Relaxed structures from a DFT study of cleavage through a sheet of Ga on Si sites in the (111) plane of Si (Fd-3m); 1.95 Ga per nm² or 1 per 4 primitive cells of the plane, neutral cell, cut between atomic planes 2.36 Å apart

They can include metastable forms, forms that only their symmetry keeps from distorting, and reference structures, such as a clean host or a free molecule. Many lattices were held, and may come from another functional. Learned potentials proposed many of the starting structures, and made any amorphous part.

A slab (1 Ga and 47 Si atoms), relaxed in r2SCAN with the first 16 atoms held:
48
Lattice="7.6933 0 0 3.8467 6.6626 0 0 0 29" pbc="T T F"
Si 0 0 12.532
Si 3.847 0 12.532
Si 1.923 3.331 12.532
Si 5.77 3.331 12.532
Si 1.923 1.11 13.317
Si 5.77 1.11 13.317
Si 3.847 4.442 13.317
Si 7.693 4.442 13.317
Si 1.923 1.11 15.672
Si 5.77 1.11 15.672
Si 3.847 4.442 15.672
Si 7.693 4.442 15.672
Si 3.847 2.221 16.458
Si 7.693 2.221 16.458
Si 5.77 5.552 16.458
Si 9.617 5.552 16.458
Si 3.846 1.149 5.848
Si 7.693 1.149 5.844
Si 1.922 0.027 6.339
Si 5.77 0.027 6.34
Si 5.769 4.51 7.119
Si 9.616 4.509 7.118
Si 3.846 3.118 7.168
Si 7.693 3.117 7.167
Si 5.769 5.482 9.337
Si 9.616 5.483 9.336
Si 3.846 2.285 9.402
Si 7.692 2.285 9.401
Si 3.846 6.654 10.077
Si 7.692 6.654 10.077
Si 1.922 3.319 10.25
Si 5.77 3.318 10.25
Si 3.843 2.217 18.81
Si 7.698 2.219 18.808
Si 9.632 5.545 18.833
Si 5.772 5.559 18.81
Si 0.008 0.013 19.618
Si 1.917 3.32 19.617
Si 5.777 3.329 19.566
Si 7.705 6.656 19.587
Si 0.178 0.111 22.003
Si 3.747 0.058 21.981
Si 1.917 3.124 22.002
Si 5.794 3.318 21.974
Si 5.808 1.059 22.227
Si 7.757 4.436 22.223
Ga 3.784 4.479 22.289
Si 1.965 1.088 23.169

A slab (1 Ga and 47 Si atoms, net moment 1 μB), relaxed in r2SCAN with the first 16 atoms held:
48
Lattice="7.6933 0 0 3.8467 6.6626 0 0 0 29" pbc="T T F"
Si 0 0 12.532
Si 3.847 0 12.532
Si 1.923 3.331 12.532
Si 5.77 3.331 12.532
Si 1.923 1.11 13.317
Si 5.77 1.11 13.317
Si 3.847 4.442 13.317
Si 7.693 4.442 13.317
Si 1.923 1.11 15.672
Si 5.77 1.11 15.672
Si 3.847 4.442 15.672
Si 7.693 4.442 15.672
Si 3.847 2.221 16.458
Si 7.693 2.221 16.458
Si 5.77 5.552 16.458
Si 9.617 5.552 16.458
Si 7.694 1.146 5.848
Si 3.847 1.145 5.852
Si 1.923 0.021 6.337
Si 5.771 0.021 6.337
Si 5.77 4.506 7.12
Si 9.617 4.506 7.119
Si 3.847 3.116 7.169
Si 7.694 3.115 7.168
Si 5.77 5.482 9.337
Si 9.617 5.482 9.337
Si 3.846 2.284 9.403
Si 7.693 2.284 9.402
Si 3.847 6.654 10.077
Si 7.693 6.654 10.077
Si 1.923 3.318 10.25
Si 5.77 3.318 10.25
Si 3.838 2.224 18.81
Si 7.695 2.221 18.807
Si 9.623 5.55 18.831
Si 5.764 5.56 18.811
Si 3.847 0.001 19.581
Si 7.696 0.014 19.615
Si 5.772 3.332 19.578
Si 9.607 3.324 19.614
Si 0.156 0.122 21.998
Si 3.732 0.067 21.966
Si 1.897 3.138 21.997
Si 5.778 3.329 21.99
Si 5.789 1.071 22.293
Si 7.738 4.447 22.297
Ga 3.766 4.49 22.294
Si 1.951 1.097 23.153

A slab (1 Ga and 47 Si atoms), relaxed in r2SCAN with the first 16 atoms held:
48
Lattice="7.6933 0 0 3.8467 6.6626 0 0 0 29" pbc="T T F"
Si 0 0 12.532
Si 3.847 0 12.532
Si 1.923 3.331 12.532
Si 5.77 3.331 12.532
Si 1.923 1.11 13.317
Si 5.77 1.11 13.317
Si 3.847 4.442 13.317
Si 7.693 4.442 13.317
Si 1.923 1.11 15.672
Si 5.77 1.11 15.672
Si 3.847 4.442 15.672
Si 7.693 4.442 15.672
Si 3.847 2.221 16.458
Si 7.693 2.221 16.458
Si 5.77 5.552 16.458
Si 9.617 5.552 16.458
Si 3.846 1.142 5.854
Si 7.692 1.142 5.856
Si 1.922 0.014 6.334
Si 5.769 0.015 6.336
Si 5.77 4.502 7.118
Si 9.616 4.502 7.118
Si 3.846 3.115 7.168
Si 7.693 3.114 7.17
Si 5.769 5.483 9.335
Si 9.616 5.484 9.335
Si 3.846 2.284 9.402
Si 7.692 2.284 9.404
Si 3.846 6.653 10.077
Si 7.692 6.654 10.077
Si 1.923 3.319 10.249
Si 5.768 3.319 10.25
Si 5.767 5.562 18.744
Si 9.619 5.562 18.744
Si 3.846 2.214 18.909
Si 7.692 2.209 18.897
Si 5.775 3.389 19.607
Si 9.61 3.389 19.609
Si 3.846 6.585 19.616
Si 7.693 6.578 19.625
Si 5.747 4.241 21.827
Si 9.64 4.234 21.83
Si 3.845 5.621 21.83
Si 7.694 5.586 21.851
Si 3.843 1.134 22.559
Ga 7.7 1.084 22.844
Si 1.987 2.282 23.104
Si 5.712 2.275 23.072

A periodic cell of the crystal with a sheet of the guest (GaSi47), relaxed in r2SCAN with its height free:
{"group": "P3m1", "cell": {"a": 7.693, "c": 18.884}, "sites": [["Ga", "1a", 0, 0, 0.0615], ["Si", "1a", 0, 0, 0.438], ["Si", "1a", 0, 0, 0.563], ["Si", "1a", 0, 0, 0.9356], ["Si", "1b", "1/3", "2/3", 0.2735], ["Si", "1b", "1/3", "2/3", 0.3976], ["Si", "1b", "1/3", "2/3", 0.7713], ["Si", "1b", "1/3", "2/3", 0.8964], ["Si", "1c", "2/3", "1/3", 0.1046], ["Si", "1c", "2/3", "1/3", 0.2295], ["Si", "1c", "2/3", "1/3", 0.6039], ["Si", "1c", "2/3", "1/3", 0.7282], ["Si", "3d", 0.0015, 0.5008, 0.0632], ["Si", "3d", 0.1667, 0.3333, 0.7296], ["Si", "3d", 0.1667, 0.3334, 0.6046], ["Si", "3d", 0.1677, 0.3355, 0.23], ["Si", "3d", 0.1679, 0.3359, 0.1058], ["Si", "3d", 0.3332, 0.1666, 0.2713], ["Si", "3d", 0.3333, 0.1666, 0.8953], ["Si", "3d", 0.3334, 0.1667, 0.3963], ["Si", "3d", 0.3349, 0.1675, 0.7706], ["Si", "3d", 0.5, 0, 0.563], ["Si", "3d", 0.5002, 0.0004, 0.4382], ["Si", "3d", 0.5002, 0.0004, 0.938]]}
